Relaxed point defects in GeAs (C2/c)

Each is one defect in a periodic cell, named by the atoms that it adds and removes. Nearby atoms may have rearranged, and its site needn't be the most stable one. Unless it was free, the lattice is the bulk crystal's, which may come from another functional.

In in place of one Ge atom (As36Ge35In, charge +1), relaxed in r2SCAN+rVV10:
72
Lattice="8.5755 -7.2032 0.0798 8.5755 7.2032 0.0798 -1.5166 0 14.835" pbc="T T T"
Ge 9.25 -5.151 0.327
Ge 12.135 -2.754 0.404
Ge 14.948 -0.299 0.447
Ge 5.379 -0.556 1.133
Ge 8.273 1.862 1.229
Ge 11.14 4.223 1.239
Ge 5.973 -4.167 1.324
Ge 11.704 0.648 1.468
In 8.962 -1.843 1.721
As 3.01 -0.642 1.753
As 5.886 1.743 1.802
As 7.534 -5.967 1.889
As 10.589 -3.872 1.914
As 8.766 4.17 1.869
As 13.24 -1.207 1.972
As 6.53 -2.162 2.524
As 12.467 2.654 2.587
As 9.613 0.457 2.675
As 6.853 0.25 4.991
As 3.964 2.665 4.968
As 9.7 -2.159 5.106
As 3.163 -1.2 5.593
As 8.883 -5.961 5.665
As 6.024 -3.596 5.662
As 10.522 1.743 5.731
As 7.616 4.131 5.665
As 13.358 -0.665 5.754
Ge 4.706 0.633 6.108
Ge 10.438 -4.176 6.249
Ge 7.559 -1.758 6.195
Ge 8.144 1.836 6.339
Ge 5.263 4.223 6.337
Ge 11.005 -0.559 6.421
Ge 1.457 -0.294 7.114
Ge 7.181 -5.107 7.218
Ge 4.308 -2.703 7.17
Ge 8.462 5.131 7.786
Ge 14.189 0.311 7.891
Ge 11.333 2.721 7.867
Ge 4.655 0.595 8.563
Ge 10.381 -4.22 8.72
Ge 7.526 -1.808 8.653
Ge 8.091 1.788 8.789
Ge 5.22 4.186 8.807
Ge 10.956 -0.623 8.896
As 8.017 -4.106 9.346
As 5.162 -1.688 9.277
As 2.301 0.657 9.255
As 6.77 5.995 9.348
As 12.486 1.207 9.426
As 9.606 3.628 9.352
As 5.959 2.142 9.921
As 8.805 -0.216 9.991
As 11.678 -2.638 10.075
As 3.192 -2.664 12.321
As 6.096 -0.243 12.456
As 8.959 2.112 12.469
As 2.409 1.201 12.938
As 5.324 3.603 13.009
As 8.128 5.933 12.981
As 6.861 -4.097 13.077
As 12.59 0.649 13.144
As 9.704 -1.723 13.164
Ge 3.914 -0.642 13.485
Ge 6.835 1.781 13.607
Ge 9.671 4.148 13.606
Ge 4.495 -4.228 13.686
Ge 7.341 -1.825 13.813
Ge 10.239 0.561 13.84
Ge 0.677 0.27 14.424
Ge 3.593 2.711 14.485
Ge 6.431 5.138 14.573

In in place of one Ge atom (As36Ge35In, atomic moments summing to 0.6 μB), relaxed in r2SCAN+rVV10:
72
Lattice="8.5755 -7.2032 0.0798 8.5755 7.2032 0.0798 -1.5166 0 14.835" pbc="T T T"
Ge 9.215 -5.149 0.294
Ge 12.095 -2.752 0.387
Ge 14.919 -0.3 0.445
Ge 5.349 -0.572 1.125
Ge 8.251 1.844 1.224
Ge 11.116 4.222 1.227
Ge 5.947 -4.154 1.325
Ge 11.66 0.632 1.463
In 8.87 -1.829 1.629
As 2.978 -0.641 1.745
As 5.865 1.728 1.796
As 7.509 -5.961 1.874
As 10.521 -3.848 1.886
As 8.743 4.158 1.86
As 13.208 -1.216 1.961
As 6.478 -2.152 2.569
As 12.438 2.645 2.573
As 9.572 0.424 2.678
As 3.963 2.652 4.946
As 6.855 0.228 4.984
As 9.715 -2.16 5.086
As 3.171 -1.209 5.583
As 8.89 -5.97 5.664
As 6.044 -3.62 5.664
As 13.367 -0.669 5.747
As 10.524 1.717 5.73
As 7.626 4.119 5.653
Ge 4.71 0.626 6.104
Ge 10.444 -4.179 6.242
Ge 7.573 -1.777 6.193
Ge 8.145 1.819 6.333
Ge 5.267 4.212 6.317
Ge 11.015 -0.581 6.429
Ge 1.464 -0.305 7.108
Ge 7.192 -5.123 7.228
Ge 4.318 -2.715 7.16
Ge 8.468 5.117 7.771
Ge 14.193 0.3 7.888
Ge 11.344 2.704 7.858
Ge 7.527 -1.823 8.645
Ge 4.655 0.578 8.559
Ge 10.391 -4.232 8.704
Ge 8.093 1.77 8.782
Ge 5.221 4.169 8.777
Ge 10.959 -0.636 8.895
As 8.029 -4.119 9.346
As 5.161 -1.709 9.274
As 2.302 0.644 9.252
As 9.608 3.613 9.337
As 6.772 5.972 9.333
As 12.494 1.196 9.427
As 5.959 2.136 9.912
As 8.807 -0.233 9.994
As 11.694 -2.657 10.067
As 3.173 -2.674 12.318
As 6.073 -0.25 12.406
As 8.932 2.104 12.463
As 2.398 1.191 12.937
As 6.84 -4.115 13.035
As 5.3 3.593 13.018
As 8.108 5.925 12.989
As 9.7 -1.734 13.127
As 12.561 0.649 13.147
Ge 3.912 -0.651 13.483
Ge 6.806 1.755 13.601
Ge 9.653 4.137 13.603
Ge 4.483 -4.229 13.692
Ge 7.329 -1.831 13.787
Ge 10.208 0.548 13.835
Ge 0.656 0.275 14.421
Ge 3.561 2.706 14.491
Ge 6.405 5.133 14.576

In in place of one Ge atom (As72Ge71In, charge -1), relaxed in r2SCAN+rVV10:
144
Lattice="0 14.4064 0 1.5166 0 -14.835 -17.1509 0 -0.1596" pbc="T T T"
Ge -15.021 2.067 -14.72
Ge -12.137 4.481 -14.642
Ge -9.276 6.888 -14.596
Ge -6.444 9.282 -14.633
Ge -3.563 11.681 -14.571
Ge -0.705 14.09 -14.507
Ge -7.373 1.803 -13.757
Ge -15.414 5.445 -13.796
Ge -1.656 6.606 -13.789
Ge -13.084 11.398 -13.79
Ge -10.238 13.809 -13.827
Ge -4.511 4.21 -13.72
Ge 1.204 8.983 -13.714
Ge -1.09 3.037 -13.585
Ge -12.529 7.814 -13.61
Ge -9.688 10.227 -13.633
Ge -6.815 12.629 -13.6
Ge -3.949 0.622 -13.513
As -13.898 3.599 -13.161
As -15.45 11.28 -13.154
As -9.735 1.692 -13.114
As -6.874 4.103 -13.061
As -10.987 5.985 -13.072
As -4.016 6.535 -13.094
As -8.137 8.431 -13.069
As -1.166 8.901 -13.077
As -5.294 10.784 -13.075
As -12.591 13.717 -13.14
As 0.433 1.225 -12.984
As -2.424 13.183 -12.993
As -14.673 7.406 -12.498
As -8.946 12.242 -12.472
As -6.089 0.227 -12.392
As -3.183 2.649 -12.365
As -0.365 5.054 -12.414
As -11.777 9.833 -12.425
As -11.696 2.658 -10.062
As -8.812 0.234 -9.997
As -14.511 5.058 -10.011
As -3.119 9.864 -9.993
As -0.232 7.445 -9.932
As -5.941 12.258 -9.92
As -15.333 1.24 -9.409
As -13.72 8.921 -9.356
As -12.478 13.203 -9.4
As -5.153 1.72 -9.279
As -1.018 3.599 -9.254
As -8.016 4.115 -9.35
As -3.901 6.004 -9.331
As -10.864 6.555 -9.32
As -6.757 8.446 -9.327
As -9.6 10.797 -9.32
As 0.56 11.323 -9.271
As -2.284 13.78 -9.268
Ge -10.952 0.642 -8.879
Ge -13.783 3.042 -8.844
Ge -2.372 7.848 -8.81
Ge -5.201 10.243 -8.761
Ge -8.076 12.641 -8.793
Ge -10.377 4.226 -8.7
Ge 0.503 5.444 -8.727
Ge -16.089 9.022 -8.733
Ge -7.519 1.818 -8.646
Ge -13.224 6.629 -8.646
Ge -1.808 11.45 -8.643
Ge -4.639 13.837 -8.578
Ge -14.191 14.106 -7.882
Ge -2.749 4.5 -7.762
Ge -5.612 6.9 -7.807
Ge -8.453 9.297 -7.76
Ge -11.331 11.699 -7.828
Ge 0.123 2.102 -7.688
Ge -15.761 12.321 -7.312
Ge -4.313 2.717 -7.165
Ge -7.184 5.115 -7.233
Ge -10.026 7.514 -7.184
Ge -12.893 9.913 -7.236
Ge -1.449 0.319 -7.123
Ge -11.001 0.577 -6.422
Ge -13.834 2.981 -6.39
Ge -2.42 7.791 -6.351
Ge 0.453 5.395 -6.276
Ge -16.146 8.978 -6.284
Ge -5.263 10.185 -6.307
Ge -8.126 12.592 -6.346
Ge -7.566 1.772 -6.198
Ge -10.434 4.167 -6.249
Ge -13.266 6.569 -6.188
Ge -1.86 11.389 -6.194
Ge -4.691 13.778 -6.121
As -13.359 0.658 -5.744
As -16.193 3.099 -5.732
As -6.042 3.614 -5.669
As -8.883 5.963 -5.669
As -4.778 7.862 -5.671
As -11.739 8.413 -5.662
As -14.624 10.817 -5.747
As -10.493 12.693 -5.712
As -3.161 1.212 -5.596
As -1.914 5.499 -5.645
As -7.62 10.295 -5.644
As -0.312 13.181 -5.601
As -9.702 2.154 -5.075
As -15.41 6.975 -5.076
As -12.516 4.543 -5.024
As -1.134 9.386 -5.014
As -3.941 11.758 -4.958
As -6.831 14.175 -4.997
As -1.133 7.086 -2.667
As -3.871 4.511 -2.561
As -15.273 9.32 -2.573
As -12.462 11.733 -2.62
As -9.575 14.155 -2.565
As -6.71 2.135 -2.489
As -14.232 5.446 -1.994
As -16.091 13.157 -1.967
As -13.247 1.191 -1.948
As -0.22 2.785 -1.934
As -10.375 3.595 -1.894
As -7.518 5.951 -1.905
As -11.608 7.878 -1.891
As -4.705 8.408 -1.91
As -8.786 10.287 -1.915
As -3.09 0.622 -1.808
As -1.79 10.828 -1.837
As -5.929 12.679 -1.846
In -16.825 5.307 -1.584
Ge -11.721 13.755 -1.451
Ge -8.848 1.758 -1.369
Ge -3.152 6.571 -1.425
Ge -14.557 11.344 -1.409
Ge -5.959 4.156 -1.338
Ge -0.295 8.946 -1.339
Ge -11.136 10.186 -1.25
Ge -2.536 2.933 -1.211
Ge -13.966 7.735 -1.236
Ge -8.285 12.574 -1.212
Ge -5.429 0.555 -1.132
Ge -14.959 0.287 -0.423
Ge -12.096 2.697 -0.381
Ge -6.392 7.504 -0.378
Ge -3.521 9.904 -0.353
Ge -9.222 5.104 -0.344
Ge -0.654 12.308 -0.258
